Relaxed point defects in SSe3Zn4 (P-43m)

Each is one defect in a periodic cell, named by the atoms that it adds and removes. Nearby atoms may have rearranged, and its site needn't be the most stable one. Unless it was free, the lattice is the bulk crystal's, which may come from another functional.

Zn in place of one S atom (S5Se18Zn25, charge +4), loosely relaxed in r2SCAN:
48
Lattice="-5.5967 -5.5967 5.5967 -5.5967 5.5967 5.5967 -5.5967 0 -11.1933" pbc="T T T"
Zn -7.313 -1.739 -9.307
Se -8.417 0.073 -8.324
Zn -9.815 -1.327 -6.868
Zn -6.886 1.354 -6.885
Se -8.333 -2.763 -5.615
S -5.577 -0.013 -5.58
S -11.129 0.004 -5.529
Se -8.306 2.782 -5.499
Zn -12.457 -1.326 -4.199
Zn -6.942 -1.313 -4.211
Zn -9.786 1.359 -4.19
Zn -9.418 -3.824 -3.823
Se -8.383 -0.001 -2.783
Se -2.822 0.035 -2.823
Se -13.888 0.082 -2.789
Se -11.2 -2.763 -2.724
Se -11.111 2.777 -2.725
Zn -14.887 -1.743 -1.714
Zn -7.006 1.416 -1.41
Zn -9.811 -1.305 -1.319
Zn -4.48 -1.324 -1.346
Zn -9.81 4.279 -1.314
Zn -12.437 1.357 -1.239
Se -8.366 -2.776 0.005
S -5.666 0.061 -0.002
Se -8.403 2.799 0.007
S -11.13 0.008 0.069
Zn -6.931 4.267 1.134
Zn -9.998 -4.051 1.191
Zn -4.114 1.201 1.186
Zn -6.975 -1.318 1.347
Zn -12.478 -1.304 1.4
Zn -9.8 1.385 1.398
Se -11.171 -2.778 2.834
Se -5.521 -2.706 2.771
Se -13.957 -0.024 2.837
Se -8.376 0.009 2.816
Se -11.2 2.797 2.783
Se -5.552 2.792 2.777
Zn -7.335 -3.716 3.85
Zn -7.262 3.94 3.93
Zn -9.834 -1.321 4.225
Zn -12.567 1.398 4.226
Zn -6.905 1.158 4.281
S -11.168 0.053 5.556
Se -8.423 2.789 5.633
Se -8.407 -2.709 5.674
Zn -9.978 1.19 7.111

Zn in place of one S atom (S5Se18Zn25, charge -2), relaxed in r2SCAN:
48
Lattice="-5.5967 -5.5967 5.5967 -5.5967 5.5967 5.5967 -5.5967 0 -11.1933" pbc="T T T"
Zn -6.7 -0.912 -9.488
Zn -6.991 1.372 -7.052
Zn -9.884 -1.483 -6.883
S -5.694 -0.09 -5.705
Se -8.325 2.766 -5.598
Se -8.514 -2.983 -5.534
Zn -9.989 -5.15 -4.357
Zn -4.378 1.338 -4.417
Zn -12.477 -1.461 -4.284
Zn -7.063 -1.453 -4.318
Zn -9.847 1.374 -4.276
Se -3.005 -0.043 -3.034
Se -11.13 -2.95 -2.919
Se -5.623 -2.805 -2.812
Se -8.42 -0.024 -2.84
Se -5.554 2.769 -2.8
Se -11.175 2.749 -2.746
Zn -9.93 -1.411 -1.469
Zn -4.189 -1.391 -1.365
Zn -6.968 1.329 -1.415
Zn -12.583 1.368 -1.352
Zn -6.955 -4.198 -1.318
Zn -9.791 4.138 -1.322
Zn -15.104 -0.929 -1.115
Zn -0.405 -0.097 -0.406
Se -8.448 -2.756 -0.031
S -11.207 -0.042 -0.002
S -5.599 0.004 -0.049
Se -8.346 2.724 0.042
Zn -6.975 -1.302 1.331
Zn -12.531 -1.415 1.393
Zn -9.858 1.323 1.37
Zn -4.305 1.403 1.381
Zn -6.909 4.207 1.429
Se -5.666 -2.779 2.724
Se -8.386 0.041 2.831
Se -13.897 -0.092 2.914
Se -2.99 0.006 2.91
Se -5.5 2.907 2.894
Zn -7.241 -4.222 3.97
Zn -9.858 -1.305 4.262
Zn -6.946 1.481 4.257
Se -8.466 -2.782 5.556
S -11.2 0.035 5.634
S -5.609 -0.005 5.574
Se -8.309 2.929 5.671
Zn -9.772 1.427 6.936
Se -8.246 0.017 8.246

Zn in place of one S atom (S5Se18Zn25, charge -4), relaxed in r2SCAN:
48
Lattice="-5.5967 -5.5967 5.5967 -5.5967 5.5967 5.5967 -5.5967 0 -11.1933" pbc="T T T"
Zn -6.551 -1.031 -9.636
Zn -6.922 1.396 -7.073
Zn -9.784 -1.359 -6.919
S -5.586 -0.036 -5.695
Se -8.293 2.717 -5.569
Se -8.462 -2.832 -5.521
Zn -10.507 -4.939 -4.916
Zn -6.971 -1.379 -4.345
Zn -4.25 1.293 -4.305
Zn -12.522 -1.352 -4.171
Zn -9.824 1.362 -4.245
Se -11.118 -2.805 -2.85
Se -5.631 -2.812 -2.812
Se -13.956 -0.005 -2.801
Se -8.376 -0.02 -2.805
Se -2.822 0.038 -2.832
Se -11.16 2.692 -2.697
Zn -4.145 -1.44 -1.417
Zn -9.933 -1.347 -1.386
Zn -6.94 1.351 -1.399
Zn -9.742 4.21 -1.414
Zn -12.646 1.39 -1.301
Zn -15.308 -1.083 -0.983
S -5.576 -0.044 -0.109
Se -8.426 -2.756 -0.02
Se -8.373 2.742 0.013
S -11.242 -0.017 0.05
Zn -6.956 -1.311 1.309
Zn -4.229 1.301 1.296
Zn -9.874 1.351 1.358
Zn -12.607 -1.365 1.452
Zn -6.97 4.175 1.465
Se -5.583 -2.673 2.713
Se -5.523 2.711 2.748
Se -11.161 -2.804 2.796
Se -8.414 0.013 2.782
Se -2.843 0.001 2.829
Se -14.046 0.052 2.753
Zn -12.631 1.31 4.22
Zn -6.959 1.425 4.229
Zn -9.883 -1.297 4.262
Zn -6.503 -3.885 4.679
Zn -6.433 4.947 4.818
Se -8.468 -2.681 5.611
S -11.285 -0.015 5.633
S -5.604 0.008 5.593
Se -8.446 2.716 5.642
Zn -9.865 1.311 6.986

Zn in place of one S atom (S5Se18Zn25, charge +3, atomic moments summing to 0.5 μB), relaxed in r2SCAN:
48
Lattice="-5.5967 -5.5967 5.5967 -5.5967 5.5967 5.5967 -5.5967 0 -11.1933" pbc="T T T"
Zn -7.263 -1.67 -9.463
Se -8.426 0.055 -8.352
Zn -9.843 -1.334 -6.899
Zn -6.903 1.344 -6.917
Se -8.348 -2.766 -5.631
S -11.174 0.016 -5.576
S -5.57 -0.001 -5.582
Se -8.346 2.772 -5.547
Zn -12.496 -1.329 -4.236
Zn -6.939 -1.323 -4.227
Zn -9.811 1.341 -4.217
Zn -9.424 -3.839 -3.835
Se -11.212 -2.76 -2.752
Se -5.619 -2.808 -2.811
Se -8.39 -0.005 -2.795
Se -2.817 -0.044 -2.81
Se -13.93 0.061 -2.807
Se -11.138 2.78 -2.764
Se -5.595 2.803 -2.783
Zn -15.05 -1.674 -1.668
Zn -4.39 -1.358 -1.364
Zn -6.984 1.38 -1.392
Zn -9.815 -1.319 -1.324
Zn -12.473 1.347 -1.288
Zn -9.822 4.261 -1.325
Se -8.373 -2.791 -0.002
S -11.154 0.005 0.042
S -5.636 0.02 -0.004
Se -8.405 2.788 -0.012
Zn -6.966 4.24 1.222
Zn -9.908 -4.125 1.278
Zn -6.977 -1.341 1.349
Zn -4.203 1.278 1.268
Zn -12.502 -1.333 1.364
Zn -9.814 1.382 1.383
Se -5.545 -2.751 2.778
Se -13.951 -0.033 2.834
Se -8.403 -0.012 2.796
Se -5.646 2.792 2.786
Zn -7.262 -3.874 3.937
Zn -9.845 -1.351 4.216
Zn -6.964 1.238 4.24
Zn -12.543 1.369 4.255
Zn -6.744 4.472 4.462
S -11.174 0.008 5.584
Se -8.419 2.789 5.552
Se -8.415 -2.747 5.654
Zn -9.906 1.274 7.013

Zn in place of one S atom (S5Se18Zn25, charge -1, atomic moments summing to 0.6 μB), relaxed in r2SCAN:
48
Lattice="-5.5967 -5.5967 5.5967 -5.5967 5.5967 5.5967 -5.5967 0 -11.1933" pbc="T T T"
Zn -6.923 1.339 -7.118
Se -8.328 -2.799 -5.672
S -5.618 -0.028 -5.688
Se -8.278 2.726 -5.63
Zn -9.473 -4.718 -4.665
Zn -12.505 -1.466 -4.252
Zn -6.956 -1.36 -4.276
Zn -4.295 1.345 -4.335
Zn -9.829 1.371 -4.302
Se -11.074 -3.015 -3.034
Se -13.879 -0.004 -2.863
Se -2.955 -0.04 -2.896
Se -11.179 2.807 -2.86
Se -8.411 -0.013 -2.841
Se -5.557 2.762 -2.788
Zn -9.888 -1.47 -1.512
Zn -6.975 1.342 -1.386
Zn -12.469 1.366 -1.422
Zn -9.822 4.198 -1.4
Zn -4.288 -1.364 -1.336
Zn -15.078 -0.951 -0.981
S -11.177 -0.075 -0.054
Se -8.429 -2.781 -0.033
S -5.623 0.038 0.028
Zn -0.353 -0.018 -0.037
Se -8.397 2.764 -0.004
Zn -9.854 1.322 1.326
Zn -12.497 -1.435 1.371
Zn -1.591 -1.373 1.437
Zn -6.988 -1.338 1.353
Zn -6.98 4.178 1.441
Zn -4.332 1.474 1.463
Se -5.694 -2.815 2.794
Se -13.888 -0.066 2.836
Se -8.406 0.031 2.813
Se -11.217 2.78 2.774
Se -2.973 0.002 2.864
Se -5.548 2.984 3.003
Zn -7.227 -4.222 4.151
Zn -4.332 -1.416 4.269
Zn -9.882 -1.304 4.252
Zn -12.555 1.373 4.26
Zn -6.97 1.441 4.253
Se -8.514 -2.747 5.614
S -11.269 -0.025 5.64
S -5.64 -0.005 5.597
Se -8.534 2.732 5.629
Zn -9.903 1.295 7.024

Zn in place of one S atom (S5Se18Zn25, charge -3, atomic moments summing to 0.5 μB), relaxed in r2SCAN:
48
Lattice="-5.5967 -5.5967 5.5967 -5.5967 5.5967 5.5967 -5.5967 0 -11.1933" pbc="T T T"
Zn -6.647 -1.05 -9.547
Zn -6.959 1.366 -7.082
Zn -9.854 -1.425 -6.899
S -5.641 -0.062 -5.711
Se -8.288 2.716 -5.575
Se -8.499 -2.909 -5.522
Zn -10.1 -5.038 -4.467
Zn -4.338 1.337 -4.384
Zn -7.017 -1.413 -4.339
Zn -9.843 1.365 -4.267
Zn -12.505 -1.409 -4.247
Se -2.942 0.015 -2.969
Se -11.129 -2.875 -2.89
Se -13.902 -0.004 -2.88
Se -5.616 -2.797 -2.819
Se -8.397 -0.019 -2.829
Se -11.159 2.69 -2.693
Zn -9.936 -1.368 -1.44
Zn -4.165 -1.399 -1.382
Zn -6.959 1.341 -1.41
Zn -12.634 1.36 -1.317
Zn -9.771 4.157 -1.348
Zn -15.196 -1.077 -1.075
S -5.591 -0.013 -0.08
Se -8.443 -2.746 -0.031
S -11.224 -0.03 0.027
Se -8.349 2.734 0.041
Zn -6.967 -1.294 1.317
Zn -4.272 1.354 1.341
Zn -12.554 -1.402 1.412
Zn -9.861 1.334 1.368
Zn -6.922 4.211 1.443
Se -5.638 -2.721 2.712
Se -11.157 -2.815 2.801
Se -8.398 0.033 2.815
Se -5.509 2.817 2.818
Se -13.947 -0.047 2.859
Se -2.925 -0.012 2.866
Zn -7.096 -4.135 4.095
Zn -12.583 1.387 4.245
Zn -6.953 1.472 4.242
Zn -9.878 -1.29 4.267
Zn -6.06 5.357 5.157
Se -8.475 -2.73 5.572
S -11.246 0.032 5.624
S -5.616 0.005 5.578
Se -8.372 2.842 5.662
Zn -9.811 1.38 6.955

Zn in place of one Se atom (S6Se17Zn25, charge +4), relaxed in r2SCAN:
48
Lattice="-5.5967 -5.5967 5.5967 -5.5967 5.5967 5.5967 -5.5967 0 -11.1933" pbc="T T T"
Se -8.362 0.005 -8.375
Zn -9.976 -1.495 -6.807
Zn -7.207 1.05 -6.521
S -11.188 -5.583 -5.591
Se -8.344 -2.733 -5.569
S -11.126 0.098 -5.619
S -5.542 -0.037 -5.507
Se -8.357 2.852 -5.537
Zn -9.417 -4.548 -4.52
Zn -9.795 1.4 -4.162
Zn -4.222 1.396 -4.174
Zn -12.524 3.986 -4.189
Zn -6.878 -1.39 -4.105
Se -8.387 -0.005 -2.802
Se -2.805 -0.011 -2.801
Se -5.586 2.786 -2.754
Se -13.952 0.068 -2.743
Se -11.122 2.793 -2.727
Zn -6.927 -4.167 -1.33
Zn -4.226 -1.322 -1.327
Zn -12.476 1.404 -1.31
Zn -6.974 1.384 -1.345
Zn -9.798 4.231 -1.3
Zn -9.554 -1.022 -1.019
Se -8.416 -2.808 0.022
S -5.616 0.004 -0.007
Se -8.376 2.799 0.02
S -11.203 0.052 0.092
Zn -1.564 1.179 1.159
Zn -6.985 -1.333 1.342
Zn -6.983 4.283 1.316
Zn -9.789 1.427 1.425
Zn -4.435 1.387 1.37
Zn -12.49 -1.344 1.459
Se -5.536 -2.723 2.729
Se -8.362 0.013 2.817
Se -5.643 2.852 2.781
Se -13.962 0.008 2.883
Se -11.14 2.803 2.872
Zn -6.924 -4.183 3.957
Zn -4.061 4.05 4.046
Zn -10.011 -1.156 4.088
Zn -6.966 1.414 4.204
Se -8.36 -2.773 5.572
S -11.191 0.047 5.632
Se -8.394 2.794 5.583
Zn -7.228 -0.924 6.64
Zn -9.808 1.379 6.948

Zn in place of one Se atom (S6Se17Zn25, charge -2), relaxed in r2SCAN:
48
Lattice="-5.5967 -5.5967 5.5967 -5.5967 5.5967 5.5967 -5.5967 0 -11.1933" pbc="T T T"
Se -8.261 0.09 -8.385
Zn -6.308 1.648 -6.698
Se -8.513 -2.814 -5.595
Se -8.336 2.757 -5.607
S -5.554 -0.153 -5.431
Zn -10.021 -4.487 -4.314
Zn -7.106 -1.408 -4.175
Zn -4.158 1.332 -4.22
Zn -9.781 1.372 -4.245
Zn -12.156 -1.063 -4.093
Zn -11.3 -2.993 -3.174
Se -5.646 -2.822 -2.773
Se -2.757 -0.022 -2.777
Se -5.598 2.733 -2.799
Se -11.224 2.782 -2.827
Se -8.57 -0.11 -2.729
Zn -10.661 -1.551 -1.412
Zn -4.259 -1.377 -1.384
Zn -7.031 1.26 -1.43
Zn -12.664 1.436 -1.363
Zn -9.873 4.186 -1.353
Zn -7.044 -4.237 -1.332
Se -8.503 -2.764 -0.064
S -5.607 -0.029 -0.029
Se -8.4 2.747 -0.01
S -11.342 0.106 0.09
Zn -7.021 -1.403 1.301
Zn -1.391 -1.346 1.341
Zn -4.137 1.292 1.288
Zn -6.963 4.22 1.325
Zn -12.591 -1.385 1.412
Zn -9.86 1.366 1.383
Se -5.582 2.738 2.659
Se -5.627 -2.763 2.787
Se -14.021 -0.058 2.822
Se -8.433 -0.024 2.786
Zn -4.171 -1.284 4.144
Zn -6.997 1.427 4.143
Zn -4.143 4.09 4.097
Zn -6.936 -4.219 4.285
Zn -9.821 -1.445 4.264
S -5.534 0.173 5.422
S -5.601 5.363 5.387
Se -8.314 -2.749 5.643
S -11.22 -0.014 5.567
Se -8.438 2.778 5.577
Zn -9.898 1.369 6.956
Se -8.425 0.045 8.335

Zn in place of one Se atom (S6Se17Zn25, charge -4), loosely relaxed in r2SCAN:
48
Lattice="-5.5967 -5.5967 5.5967 -5.5967 5.5967 5.5967 -5.5967 0 -11.1933" pbc="T T T"
Zn -6.389 1.824 -6.715
Se -8.383 -2.774 -5.594
Se -8.442 2.807 -5.566
S -5.525 -0.087 -5.508
Zn -7.012 -1.322 -4.217
Zn -9.776 1.373 -4.19
Zn -9.797 -3.834 -3.767
Zn -11.958 -1.048 -3.755
Zn -12.132 -3.412 -3.466
Se -5.625 -2.821 -2.778
Se -8.438 -0.054 -2.752
Se -2.778 -0.051 -2.802
Se -11.227 2.796 -2.8
Zn -10.462 -2.08 -2.092
Zn -6.963 1.325 -1.478
Zn -4.254 -1.392 -1.381
Zn -9.833 4.225 -1.385
Zn -12.58 1.374 -1.301
Se -8.422 -2.774 -0.071
S -11.2 0.04 -0.005
S -5.636 -0.048 -0.045
Se -8.38 2.756 -0.03
Zn -9.731 -4.243 1.318
Zn -7.022 -1.426 1.327
Zn -12.549 -1.317 1.277
Zn -1.38 -1.324 1.345
Zn -4.211 1.27 1.28
Zn -9.898 1.354 1.331
Zn -6.957 4.204 1.32
Se -11.186 -2.824 2.705
Se -5.587 2.757 2.705
Se -5.682 -2.806 2.835
Se -13.922 -0.056 2.835
Se -8.424 0.008 2.776
Se -2.856 -0.047 2.778
Zn -9.841 -1.443 4.195
Zn -4.243 -1.374 4.235
Zn -6.972 1.389 4.179
Zn -4.237 4.201 4.197
Zn -6.98 -4.292 4.321
Zn -12.58 1.335 4.306
S -5.564 0.124 5.512
S -5.601 5.487 5.525
Se -8.428 -2.805 5.587
S -11.169 -0.026 5.6
Se -8.427 2.768 5.583
Zn -9.882 1.388 7.01
Se -8.452 0.071 8.398

Zn in place of one Se atom (S6Se17Zn25, charge +3, atomic moments summing to 0.5 μB), relaxed in r2SCAN:
48
Lattice="-5.5967 -5.5967 5.5967 -5.5967 5.5967 5.5967 -5.5967 0 -11.1933" pbc="T T T"
Zn -7.168 1.115 -6.639
Se -8.378 -2.754 -5.59
S -11.137 0.055 -5.629
Se -8.37 2.843 -5.562
S -5.57 -0.032 -5.548
Zn -9.61 -4.414 -4.412
Zn -6.914 -1.394 -4.155
Zn -9.83 1.403 -4.194
Zn -4.251 1.386 -4.192
Zn -12.29 -3.952 -3.983
Se -13.951 0.018 -2.764
Se -8.409 -0.004 -2.816
Se -2.813 -0.007 -2.817
Se -11.17 2.812 -2.772
Se -5.594 2.795 -2.755
Se -5.571 -2.793 -2.749
Zn -6.976 1.369 -1.353
Zn -4.223 -1.339 -1.344
Zn -12.508 1.397 -1.346
Zn -9.815 4.217 -1.33
Zn -9.569 -1.046 -1.032
Se -8.416 -2.826 0.01
S -5.62 -0.014 -0.014
Se -8.395 2.787 0.01
S -11.217 0.045 0.068
Zn -4.365 1.368 1.338
Zn -6.982 4.246 1.336
Zn -6.969 -1.368 1.351
Zn -12.517 -1.344 1.441
Zn -9.804 1.405 1.424
Se -2.757 0.027 2.742
Se -5.555 -2.772 2.758
Se -13.999 0.016 2.849
Se -8.37 -0.011 2.808
Se -5.619 2.815 2.782
Zn -6.936 -4.237 4.067
Zn -4.172 4.144 4.139
Zn -9.916 -1.249 4.171
Zn -12.525 1.392 4.249
Zn -6.971 1.388 4.206
Zn -4.295 -1.419 4.277
Se -8.352 -2.843 5.589
S -11.195 0.012 5.622
Se -8.403 2.778 5.582
S -5.627 5.584 5.571
Zn -7.14 -1.068 6.709
Zn -9.814 1.356 6.949
Zn -6.943 4.094 6.937

Zn in place of one Se atom (S6Se17Zn25, charge -3, atomic moments summing to 0.5 μB), loosely relaxed in r2SCAN:
48
Lattice="-5.5967 -5.5967 5.5967 -5.5967 5.5967 5.5967 -5.5967 0 -11.1933" pbc="T T T"
Se -8.34 0.045 -8.406
Zn -6.335 1.78 -6.584
Se -8.461 -2.783 -5.586
Se -8.415 2.782 -5.551
S -5.534 -0.127 -5.448
Zn -9.952 -4.308 -4.251
Zn -7.058 -1.371 -4.176
Zn -9.798 1.361 -4.2
Zn -12.023 -1.021 -3.865
Zn -11.701 -3.247 -3.237
Se -2.751 -0.035 -2.785
Se -11.233 2.788 -2.801
Se -5.591 2.757 -2.85
Se -8.505 -0.086 -2.728
Zn -10.677 -1.638 -1.707
Zn -6.979 1.284 -1.454
Zn -4.245 -1.388 -1.393
Zn -9.857 4.214 -1.374
Zn -12.641 1.415 -1.325
Se -8.466 -2.772 -0.086
S -5.609 -0.048 -0.041
S -11.281 0.061 0.025
Se -8.391 2.75 -0.035
Zn -7.015 -1.43 1.298
Zn -1.377 -1.324 1.347
Zn -4.163 1.282 1.268
Zn -9.87 1.35 1.338
Zn -6.959 4.206 1.318
Zn -9.725 -4.251 1.353
Zn -12.583 -1.344 1.357
Se -5.587 2.734 2.678
Se -5.646 -2.784 2.807
Se -13.995 -0.033 2.814
Se -8.429 -0.022 2.766
Se -11.222 2.766 2.812
Zn -4.171 4.122 4.122
Zn -9.811 -1.467 4.244
Zn -4.195 -1.314 4.159
Zn -6.991 1.39 4.16
Zn -6.95 -4.243 4.31
Zn -12.612 1.352 4.272
S -5.576 5.407 5.43
S -5.552 0.132 5.476
Se -8.334 -2.765 5.649
S -11.202 -0.027 5.57
Se -8.419 2.778 5.578
Zn -9.905 1.383 6.959
Se -8.456 0.076 8.363

Se in place of one Zn atom (S12Se37Zn47, charge +2), relaxed in r2SCAN:
96
Lattice="5.5967 11.1933 5.5967 5.5967 5.5967 -11.1933 -5.5967 11.1933 -5.5967" pbc="T T T"
Se 2.806 11.188 -13.981
Zn 1.281 15.377 -12.492
Zn 4.247 23.754 -12.539
S 0.012 11.198 -11.186
Se 2.81 14.013 -11.194
S 0.001 16.787 -11.154
S 5.601 22.389 -11.187
Se 2.808 19.595 -11.15
Zn 4.187 9.886 -9.906
Zn 1.372 12.549 -9.84
Zn -1.381 15.406 -9.814
Zn 4.239 15.442 -9.811
Zn 1.37 18.154 -9.787
Zn 4.253 21.05 -9.79
Se -0.003 8.401 -8.391
Se 2.818 11.195 -8.389
Se 8.392 11.217 -8.396
Se 0.009 13.99 -8.379
Se 5.595 14.001 -8.389
Se 2.81 16.792 -8.38
Se 0.005 19.593 -8.381
Se 5.603 19.588 -8.385
Se 2.797 22.395 -8.383
Se 5.596 25.17 -8.391
Se 5.567 8.472 -8.3
Zn 1.378 9.81 -6.976
Zn -1.296 12.466 -7.016
Zn 1.386 15.427 -6.952
Zn 9.778 18.171 -7.009
Zn 6.954 21.026 -6.96
Zn 4.179 6.869 -6.892
Zn 7.048 9.92 -6.857
Zn 4.246 12.573 -6.95
Zn 6.948 15.432 -6.947
Zn 4.243 18.161 -6.947
Zn 1.368 21.031 -6.949
Zn 4.23 23.737 -6.941
S 11.074 16.649 -5.712
Se 2.8 2.803 -5.597
S 0.004 5.601 -5.582
Se 2.817 8.395 -5.588
S 0.037 11.191 -5.596
S 5.588 11.201 -5.579
Se 2.812 13.997 -5.591
Se 8.371 13.969 -5.606
Se -2.704 14.072 -5.626
S 0.018 16.798 -5.605
S 5.596 16.792 -5.591
Se 2.806 19.596 -5.597
Se 8.388 19.578 -5.59
Zn -1.299 9.778 -4.317
Zn 1.358 6.952 -4.229
Zn 4.242 9.832 -4.208
Se -4.193 12.609 -4.2
Zn 1.407 12.557 -4.227
Zn 6.952 12.56 -4.206
Zn 4.242 15.434 -4.227
Zn 9.767 15.353 -4.202
Zn 1.39 18.158 -4.241
Zn 6.933 18.151 -4.225
Zn 4.241 21.023 -4.246
Zn -1.26 15.52 -4.144
Se 2.805 5.6 -2.778
Se 0 8.412 -2.79
Se 2.81 11.195 -2.785
Se 0.043 13.998 -2.789
Se 5.594 13.997 -2.79
Se 2.809 16.8 -2.799
Se 8.384 16.783 -2.799
Se -0.012 19.563 -2.82
Se 2.793 22.38 -2.804
Se -2.728 11.175 -2.729
Zn 1.285 4.292 -1.414
Zn -1.372 6.966 -1.373
Zn 1.377 9.844 -1.359
Zn 4.244 12.564 -1.351
Zn 6.941 15.424 -1.35
Zn 4.25 18.141 -1.365
Zn 1.389 20.949 -1.421
Zn 4.244 6.978 -1.349
Zn -1.258 12.654 -1.258
Zn 1.4 15.455 -1.344
S 0.006 5.625 0.005
Se 2.804 8.406 -0.003
S 0.018 11.194 0.018
S 5.6 11.195 0.002
Se 2.805 13.992 0.007
Se 2.799 19.573 0.001
Zn 6.968 12.552 1.339
Zn 1.368 7.005 1.365
Zn 4.245 9.835 1.354
Zn 1.384 12.573 1.384
Zn 4.23 15.429 1.36
Zn 1.372 18.132 1.373
Se 2.789 11.171 2.79
Se 5.601 13.981 2.793
